Relaxed crystal structures

DyPt2Ge2 (P4/nmm), relaxed in r2SCAN:
{"group": "P4/nmm", "origin": 2, "cell": {"a": 4.273, "c": 10.046}, "sites": [["Dy", "2c", 0.25, 0.25, 0.7516], ["Pt", "2c", 0.25, 0.25, 0.3733], ["Pt", "2a", 0.75, 0.25, 0], ["Ge", "2c", 0.25, 0.25, 0.1332], ["Ge", "2b", 0.75, 0.25, 0.5]]}

Pt2GaSn2 (P63/mmc), relaxed in r2SCAN:
{"group": "P6_3/mmc", "cell": {"a": 4.246, "c": 13.081}, "sites": [["Ga", "2b", 0, 0, 0.25], ["Pt", "4f", "1/3", "2/3", 0.1474], ["Sn", "4f", "1/3", "2/3", 0.9275]]}

YPt2Sn2 (P-3m1), relaxed in r2SCAN:
{"group": "P-3m1", "cell": {"a": 4.597, "c": 6.195}, "sites": [["Y", "1a", 0, 0, 0], ["Pt", "2d", "1/3", "2/3", 0.2454], ["Sn", "2d", "1/3", "2/3", 0.6819]]}

Pt2PbSn2 (P63/mmc), relaxed in LDA:
{"group": "P6_3/mmc", "cell": {"a": 4.4, "c": 12.903}, "sites": [["Pb", "2b", 0, 0, 0.25], ["Pt", "4f", "1/3", "2/3", 0.1401], ["Sn", "4f", "1/3", "2/3", 0.9283]]}

Pt2In2Sn (P63/mmc), relaxed in LDA:
{"group": "P6_3/mmc", "cell": {"a": 4.183, "c": 13.472}, "sites": [["Sn", "2b", 0, 0, 0.25], ["Pt", "4f", "1/3", "2/3", 0.1482], ["In", "4f", "1/3", "2/3", 0.9374]]}

Pt2In2Pb (P63/mmc), relaxed in r2SCAN:
{"group": "P6_3/mmc", "cell": {"a": 4.358, "c": 13.471}, "sites": [["Pb", "2b", 0, 0, 0.25], ["Pt", "4f", "1/3", "2/3", 0.1428], ["In", "4f", "1/3", "2/3", 0.9344]]}
